Relaxed crystal structures

YTh2B6 (P6/mmm), relaxed in r2SCAN:
{"group": "P6/mmm", "cell": {"a": 3.316, "c": 12.398}, "sites": [["Y", "1a", 0, 0, 0], ["Th", "2e", 0, 0, 0.3285], ["B", "4h", "1/3", "2/3", 0.1554], ["B", "2d", "1/3", "2/3", 0.5]]}
